Relaxed surfaces of Ta2C12Hf16Ga4Bi4Cd (P2/m)

Miller indices refer to the conventional cell with roughly a = 5.7 Å, b = 3.3 Å, c = 35.6 Å, beta = 94.1°. A slab's termination, or an adsorbate's site, needn't be the most stable one. Unless it was free, the lattice is the bulk crystal's, which may come from another functional.

A (001) slab (8 Bi, 24 C, 2 Cd, 8 Ga, 32 Hf and 4 Ta atoms), relaxed in r2SCAN:
78
Lattice="3.3021 0 0 0 11.4511 0 0 0 50.6133" pbc="T T F"
Cd 0 9.824 7.594
Bi 0 0.005 10.808
Bi 1.651 2.866 10.811
Bi 0 5.724 10.809
Bi 1.651 8.581 10.809
Hf 1.651 0.956 13.345
Hf 0 3.817 13.343
Hf 1.651 6.679 13.344
Hf 0 9.544 13.342
C 0 1.908 14.495
C 1.651 4.771 14.494
C 0 7.635 14.494
C 1.651 10.497 14.494
Hf 0 0 15.887
Hf 1.651 2.863 15.887
Hf 0 5.725 15.887
Hf 1.651 8.589 15.886
C 1.651 0.954 17.259
C 0 3.817 17.259
C 1.651 6.679 17.259
C 0 9.542 17.259
Hf 0 1.907 18.432
Hf 1.651 4.77 18.432
Hf 0 7.633 18.432
Hf 1.651 10.496 18.432
Ga 0 0.001 20.646
Ga 1.651 2.864 20.646
Ga 0 5.727 20.646
Ga 1.651 8.589 20.646
Hf 0 1.91 22.86
Hf 1.651 4.772 22.86
Hf 0 7.635 22.86
Hf 1.651 10.498 22.86
C 1.651 0.954 24.031
C 0 3.817 24.031
C 1.651 6.68 24.031
C 0 9.543 24.031
Ta 0 0 25.307
Ta 1.651 2.863 25.307
Ta 0 5.726 25.307
Ta 1.651 8.588 25.307
C 0 1.908 26.582
C 1.651 4.771 26.582
C 0 7.634 26.582
C 1.651 10.497 26.582
Hf 1.651 0.953 27.753
Hf 0 3.816 27.753
Hf 1.651 6.679 27.753
Hf 0 9.541 27.753
Ga 1.651 2.862 29.967
Ga 0 5.724 29.967
Ga 1.651 8.587 29.967
Ga 0 11.45 29.967
Hf 1.651 0.956 32.181
Hf 0 3.818 32.181
Hf 1.651 6.681 32.181
Hf 0 9.544 32.181
C 0 1.909 33.354
C 1.651 4.772 33.355
C 0 7.634 33.354
C 1.651 10.497 33.354
Hf 0 0 34.726
Hf 1.651 2.863 34.728
Hf 0 5.726 34.727
Hf 1.651 8.588 34.727
C 1.651 0.954 36.119
C 0 3.817 36.12
C 1.651 6.68 36.119
C 0 9.543 36.119
Hf 0 1.907 37.271
Hf 1.651 4.772 37.269
Hf 0 7.634 37.271
Hf 1.651 10.495 37.268
Bi 1.651 2.87 39.804
Bi 0 5.727 39.805
Bi 1.651 8.586 39.802
Bi 0 11.446 39.806
Cd 0 1.627 43.019

A (001) slab (4 Bi, 12 C, 1 Cd, 4 Ga, 16 Hf and 2 Ta atoms), relaxed in r2SCAN with the first 30 atoms held:
39
Lattice="3.3021 0 0 0 5.7256 0 0 0 47.3099" pbc="T T F"
Hf 1.651 0.953 13.344
Hf 0 3.816 13.339
C 0 1.907 14.493
C 1.651 4.77 14.493
Hf 1.651 2.862 15.884
Hf 0 5.724 15.885
C 1.651 0.953 17.258
C 0 3.816 17.258
Hf 0 1.907 18.431
Hf 1.651 4.77 18.431
Ga 0 0 20.645
Ga 1.651 2.863 20.645
Hf 0 1.908 22.859
Hf 1.651 4.771 22.859
C 1.651 0.954 24.031
C 0 3.817 24.031
Ta 0 0 25.307
Ta 1.651 2.863 25.307
C 0 1.909 26.582
C 1.651 4.772 26.582
Hf 1.651 0.954 27.754
Hf 0 3.817 27.754
Ga 0 0 29.968
Ga 1.651 2.862 29.968
Hf 1.651 0.956 32.182
Hf 0 3.818 32.182
C 0 1.91 33.355
C 1.651 4.773 33.355
Hf 0 0.002 34.728
Hf 1.651 2.864 34.729
Cd 0 4.135 7.587
Bi 0 0.006 10.806
Bi 1.651 2.86 10.81
C 1.651 0.955 36.12
C 0 3.818 36.12
Hf 0 1.909 37.272
Hf 1.651 4.772 37.272
Bi 0 0.002 39.802
Bi 1.651 2.864 39.802

A (110) slab (16 Bi, 48 C, 4 Cd, 16 Ga, 64 Hf and 8 Ta atoms), relaxed in r2SCAN with the first 87 atoms held:
156
Lattice="6.6095 0 0 -2.2781 35.6375 0 0 0 29.6366" pbc="T T F"
C 1.654 8.008 11.781
C 4.959 8.008 11.781
Hf 1.654 11.925 11.925
Hf 4.959 11.92 11.925
Cd 1.341 17.766 11.96
Hf 1.027 23.607 11.994
Hf 4.332 23.612 11.994
C 1.027 27.524 12.139
C 4.332 27.524 12.139
C 1.028 34.292 12.389
C 4.333 34.292 12.389
Hf 0.002 2.375 12.527
Hf 3.307 2.375 12.526
Hf 0.003 6.801 12.69
Hf 3.308 6.801 12.69
C 0.003 10.736 12.836
C 3.307 10.736 12.835
Bi -0.626 21.04 12.853
Bi 2.685 21.039 12.856
Hf -0.624 26.116 13.041
Hf 2.68 26.117 13.041
Ga -0.623 30.874 13.217
Ga 2.682 30.874 13.217
Ta -0.623 35.532 13.389
Ta 2.682 35.532 13.389
Ga 1.655 4.553 13.561
Ga 4.96 4.553 13.561
Hf 1.656 9.311 13.737
Hf 4.961 9.31 13.737
Bi 1.658 14.387 13.926
Bi 4.957 14.388 13.922
C 1.029 24.69 13.943
C 4.334 24.691 13.943
Hf 1.029 28.626 14.088
Hf 4.334 28.626 14.088
Hf 1.03 33.051 14.252
Hf 4.335 33.051 14.252
C 0.004 1.134 14.389
C 3.309 1.134 14.389
C 0.005 7.902 14.639
C 3.31 7.902 14.639
Hf 0.005 11.819 14.784
Hf 3.309 11.814 14.784
Cd -0.309 17.661 14.818
Hf -0.622 23.502 14.853
Hf 2.682 23.507 14.853
C -0.622 27.419 14.997
C 2.682 27.419 14.997
C -0.622 34.187 15.248
C 2.683 34.187 15.248
Hf 1.657 2.27 15.385
Hf 4.962 2.27 15.385
Hf 1.658 6.695 15.549
Hf 4.963 6.695 15.549
C 1.658 10.63 15.694
C 4.963 10.631 15.694
Bi 1.035 20.933 15.714
Bi 4.334 20.934 15.711
Hf 1.03 26.011 15.899
Hf 4.336 26.01 15.9
Ga 1.032 30.768 16.076
Ga 4.337 30.768 16.076
Ta 1.032 35.427 16.248
Ta 4.337 35.427 16.248
Ga 0.005 4.448 16.419
Ga 3.31 4.447 16.42
Hf 0.006 9.205 16.595
Hf 3.312 9.204 16.596
Bi 0.009 14.281 16.784
Bi 3.307 14.282 16.781
C -0.621 24.585 16.801
C 2.684 24.586 16.801
Hf -0.621 28.52 16.946
Hf 2.684 28.52 16.946
Hf -0.62 32.946 17.11
Hf 2.685 32.946 17.11
C 1.659 1.029 17.248
C 4.964 1.029 17.248
C 1.66 7.797 17.498
C 4.964 7.797 17.498
Hf 1.66 11.709 17.642
Hf 4.965 11.714 17.642
Cd 4.651 17.555 17.677
Hf 1.033 23.401 17.712
Hf 4.337 23.397 17.711
C 1.032 27.313 17.856
C 4.338 27.313 17.856
Bi 4.867 13.104 6.848
Bi 1.896 13.952 7.441
Ga -0.624 31.11 7.983
Ga 2.68 31.109 7.985
Hf 1.028 28.777 8.493
Hf 4.333 28.777 8.493
Hf 1.028 33.357 8.726
Hf 4.333 33.357 8.726
Hf -0.013 11.848 9.054
Hf 3.337 11.868 9.115
Cd 1.688 16.694 9.206
C -0.625 27.574 9.274
C 2.68 27.573 9.273
C -0.624 34.532 9.598
C 2.681 34.532 9.598
C 1.652 10.737 9.948
C 4.973 10.745 10.012
Hf 1.028 26.231 10.316
Hf 4.332 26.232 10.316
Ga 1.027 30.969 10.321
Ga 4.334 30.969 10.321
Bi -0.12 14.346 10.652
Ta 1.028 35.586 10.742
Ta 4.333 35.586 10.742
Bi 3.256 14.395 10.841
Hf 0.005 9.417 11.012
Hf 3.304 9.412 11.016
C -0.625 24.79 11.078
C 2.68 24.791 11.076
Hf -0.624 28.775 11.24
Hf 2.68 28.775 11.239
Hf -0.624 33.071 11.423
Hf 2.681 33.071 11.423
C 1.654 1.276 11.535
C 4.959 1.276 11.535
C 1.033 34.045 18.101
C 4.338 34.045 18.101
Hf 0.006 2.25 18.213
Hf 3.311 2.25 18.213
Hf 0.007 6.546 18.396
Hf 3.312 6.546 18.397
C 0.007 10.532 18.559
C 3.313 10.531 18.558
Hf -0.621 25.911 18.618
Hf 2.685 25.911 18.619
Bi -0.603 20.927 18.934
Bi 2.699 20.917 18.917
Ta -0.619 35.373 18.894
Ta 2.685 35.372 18.894
Ga 1.659 4.352 19.317
Ga 4.964 4.352 19.314
Hf 1.66 9.088 19.321
Hf 4.965 9.089 19.321
C 1.032 24.592 19.638
C 4.336 24.594 19.64
C 0.006 0.79 20.038
C 3.311 0.789 20.039
C 0.008 7.749 20.363
C 3.311 7.748 20.364
Hf 2.685 23.479 20.55
Hf -0.621 23.487 20.556
Hf 1.659 1.964 20.911
Hf 4.964 1.964 20.911
Hf 1.659 6.544 21.145
Hf 4.964 6.544 21.143
Ga 0.005 4.212 21.653
Ga 3.313 4.212 21.651
Bi 1.03 21.832 22.493
Bi 4.333 21.827 22.49

A (10-1) slab (8 Bi, 24 C, 2 Cd, 8 Ga, 32 Hf and 4 Ta atoms), relaxed in r2SCAN with the first 45 atoms held:
78
Lattice="3.3021 0 0 0 35.7476 0 0 0 30.0678" pbc="T T F"
C 1.651 0.693 11.817
Bi 0 13.953 12.016
C 0 27.068 11.962
C 1.651 7.44 12.402
Bi 1.651 20.556 12.356
C 0 33.816 12.547
Hf 1.651 11.34 12.742
Hf 1.651 25.616 12.793
Hf 0 1.777 12.869
Ga 1.651 30.36 13.204
Hf 0 6.189 13.252
C 0 10.112 13.593
C 0 24.149 13.624
Ta 1.651 35.004 13.608
Ga 1.651 3.9 14.013
Hf 0 28.071 13.965
Hf 0 32.483 14.347
Hf 1.651 8.644 14.424
Hf 1.651 22.92 14.475
C 0 0.445 14.669
C 1.651 26.82 14.814
Bi 1.651 13.704 14.861
Bi 0 20.307 15.201
C 0 7.192 15.255
C 1.651 33.568 15.4
Hf 0 11.097 15.594
Hf 0 25.369 15.646
Hf 1.651 1.529 15.721
Hf 1.651 5.941 16.104
Ga 0 30.112 16.057
C 1.651 9.864 16.445
Cd 0 16.882 16.46
C 1.651 23.9 16.476
Ta 0 34.756 16.46
Hf 1.651 27.823 16.817
Ga 0 3.652 16.864
Hf 1.651 32.235 17.199
Hf 0 8.395 17.275
Hf 0 22.668 17.327
C 1.651 0.197 17.521
Bi 0 13.457 17.72
C 0 26.572 17.666
C 1.651 6.944 18.107
Bi 1.651 20.06 18.06
C 0 33.32 18.251
Bi 1.651 12.343 7.428
Ga 1.651 30.857 7.966
Hf 0 28.505 8.379
Hf 0 33.055 8.834
Cd 0 14.564 8.891
C 1.651 27.27 9.103
C 1.651 34.178 9.766
Hf 0 11.485 9.956
Hf 0 25.876 10.075
Ga 0 30.597 10.314
C 1.651 10.294 10.749
C 1.651 24.403 10.76
Ta 0 35.177 10.963
Hf 1.651 28.363 11.132
Hf 1.651 32.636 11.521
Hf 0 23.185 11.619
Hf 0 8.895 11.705
Hf 1.651 25.116 18.366
Hf 0 1.377 18.547
Hf 1.651 10.826 18.453
Hf 0 5.647 18.938
Ta 1.651 34.583 19.105
C 0 9.608 19.305
C 0 23.721 19.313
Ga 1.651 3.414 19.754
Hf 1.651 8.132 19.994
Hf 1.651 22.497 20.089
C 0 35.582 20.303
C 0 6.744 20.966
Hf 1.651 0.957 21.234
Hf 1.651 5.505 21.69
Bi 0 20.754 21.959
Ga 0 3.156 22.1
